Relaxed point defects in MgSnCu2Se4 (I-42m)

Each is one defect in a periodic cell, named by the atoms that it adds and removes. Nearby atoms may have rearranged, and its site needn't be the most stable one. Unless it was free, the lattice is the bulk crystal's, which may come from another functional.

One interstitial Sn atom (Cu12Mg6Se24Sn7, charge +1, atomic moments summing to 0.7 μB), loosely relaxed in r2SCAN:
49
Lattice="2.8996 -8.6987 -5.7115 2.8996 8.6987 -5.7115 8.6987 -2.8996 5.7115" pbc="T T T"
Cu 5.817 -2.882 -8.548
Cu 8.614 0.104 -8.47
Cu 5.749 2.978 -8.533
Se 4.34 1.485 -7.275
Se 4.41 -4.347 -7.249
Se 7.229 -1.429 -7.243
Mg 2.988 -8.662 -5.678
Sn 5.821 -5.79 -5.678
Mg 2.966 -2.96 -5.681
Sn 5.759 0.02 -5.712
Mg 8.621 2.943 -5.688
Sn 5.748 5.802 -5.702
Mg 8.641 -2.848 -5.631
Sn 11.502 0.132 -5.584
Se 13.148 -4.342 -4.192
Se 7.214 1.454 -4.153
Se 4.324 -7.157 -4.098
Se 7.224 -4.34 -4.093
Se 4.343 -1.438 -4.148
Se 10.133 -1.417 -4.085
Se 4.326 4.374 -4.145
Cu 11.716 -2.847 -2.974
Cu 8.698 -5.801 -2.879
Cu 2.883 -0.033 -2.878
Cu 8.66 0.046 -2.866
Cu 5.791 2.921 -2.926
Cu 5.784 -2.855 -2.828
Cu 11.56 2.93 -2.716
Cu 8.456 5.823 -2.644
Se 10.51 -4.6 -1.865
Se 4.262 1.526 -1.676
Se 4.324 -4.291 -1.55
Se 7.301 -1.466 -1.642
Se 1.457 -1.414 -1.551
Se 7.232 -7.172 -1.537
Se 10.111 1.441 -1.532
Se 7.103 4.317 -1.469
Se 10.078 -10.095 -1.367
Sn 8.902 -3.317 -0.311
Mg 5.689 0.088 -0.248
Mg 11.579 0.009 0.011
Sn 8.737 2.962 -0.01
Sn 7.251 -1.579 1.495
Se 10.177 -1.541 1.492
Se 7.224 1.463 1.456
Se 10.11 -7.155 1.628
Se 4.204 -1.334 1.562
Se 7.116 -4.441 1.733
Cu 8.769 0.052 2.92

Sn in place of one Mg atom (Cu24Mg11Se48Sn13, charge +2), relaxed in r2SCAN:
96
Lattice="-8.6987 -8.6987 -5.7115 8.6987 -8.6987 -5.7115 5.7992 -5.7992 11.423" pbc="T T T"
Se 1.474 -15.927 -9.814
Cu -0.003 -14.497 -8.533
Se 1.447 -18.842 -7.264
Se 1.468 -13.046 -7.283
Sn 5.749 -11.648 -5.775
Mg -2.899 -14.497 -5.697
Mg 2.896 -14.501 -5.697
Sn -0.01 -11.606 -5.715
Mg -2.871 -8.699 -5.711
Mg 2.866 -8.702 -5.712
Se 4.337 -18.844 -4.141
Se 1.448 -15.95 -4.135
Se -1.447 -13.049 -4.14
Se 4.362 -13.041 -4.124
Se 1.443 -10.166 -4.149
Se 7.217 -10.168 -4.1
Se -4.343 -10.135 -4.131
Se 4.341 -7.264 -4.133
Se -1.438 -7.248 -4.14
Cu 2.896 -17.393 -2.856
Cu 0.003 -14.499 -2.859
Cu 5.796 -14.511 -2.852
Cu -2.889 -11.599 -2.853
Cu 2.888 -11.609 -2.86
Cu 0.005 -8.709 -2.864
Cu -2.892 -5.806 -2.867
Cu 8.705 -11.598 -2.829
Cu -5.79 -8.707 -2.824
Cu 5.78 -8.69 -2.817
Cu 2.889 -5.814 -2.849
Se 4.336 -15.943 -1.564
Se 1.447 -13.053 -1.573
Se 7.242 -13.052 -1.569
Se 4.342 -10.165 -1.569
Se -1.447 -10.148 -1.575
Se 1.445 -7.261 -1.572
Se 7.25 -7.252 -1.553
Se -4.346 -7.237 -1.564
Se -1.435 -4.354 -1.583
Se 4.34 -4.347 -1.579
Mg 5.8 -17.372 -0.004
Sn 2.894 -14.488 0.002
Sn 8.711 -14.5 -0.008
Mg 0.012 -11.59 -0.009
Mg 5.797 -11.601 0.011
Sn -2.899 -8.715 -0.007
Sn 2.905 -8.692 -0.001
Sn 8.697 -8.698 0.021
Mg -0.001 -5.827 -0.001
Sn -0.002 -0.003 -0.001
Sn 2.944 -2.948 0.06
Se -1.457 -13.056 1.547
Se 4.368 -18.849 1.58
Se 1.457 -15.969 1.566
Se 7.254 -15.933 1.562
Se 4.349 -13.058 1.572
Se 10.143 -13.04 1.57
Se 1.46 -10.145 1.561
Se 7.25 -10.148 1.576
Se -1.469 -7.256 1.56
Se 4.346 -7.25 1.568
Se 1.433 -4.354 1.58
Cu 8.695 -17.391 2.835
Cu 0.009 -14.496 2.82
Cu 11.587 -14.51 2.825
Cu -2.897 -11.594 2.816
Cu 2.905 -11.601 2.843
Cu -0.006 -8.7 2.832
Cu 2.916 -17.402 2.864
Cu 5.803 -14.5 2.854
Cu 8.685 -11.606 2.855
Cu 5.793 -8.704 2.851
Cu 2.894 -5.813 2.859
Se 4.356 -15.948 4.137
Se 10.137 -15.936 4.126
Se 1.458 -13.065 4.125
Se 7.238 -13.041 4.149
Se 13.021 -13.027 4.098
Se 10.153 -10.16 4.119
Se -1.466 -10.144 4.123
Se 4.342 -10.15 4.137
Se 1.439 -7.26 4.135
Se 7.246 -7.25 4.125
Se 4.347 -4.352 4.131
Sn 0.047 -11.555 5.64
Sn 5.788 -11.589 5.708
Mg 2.904 -8.698 5.7
Mg 8.693 -8.692 5.695
Sn 5.801 -5.802 5.682
Mg 2.908 -2.91 5.71
Sn 11.546 -11.55 5.769
Se 1.442 -10.16 7.282
Se 7.264 -10.152 7.274
Se 4.358 -7.242 7.264
Cu 5.795 -8.708 8.531
Se 7.271 -7.273 9.808
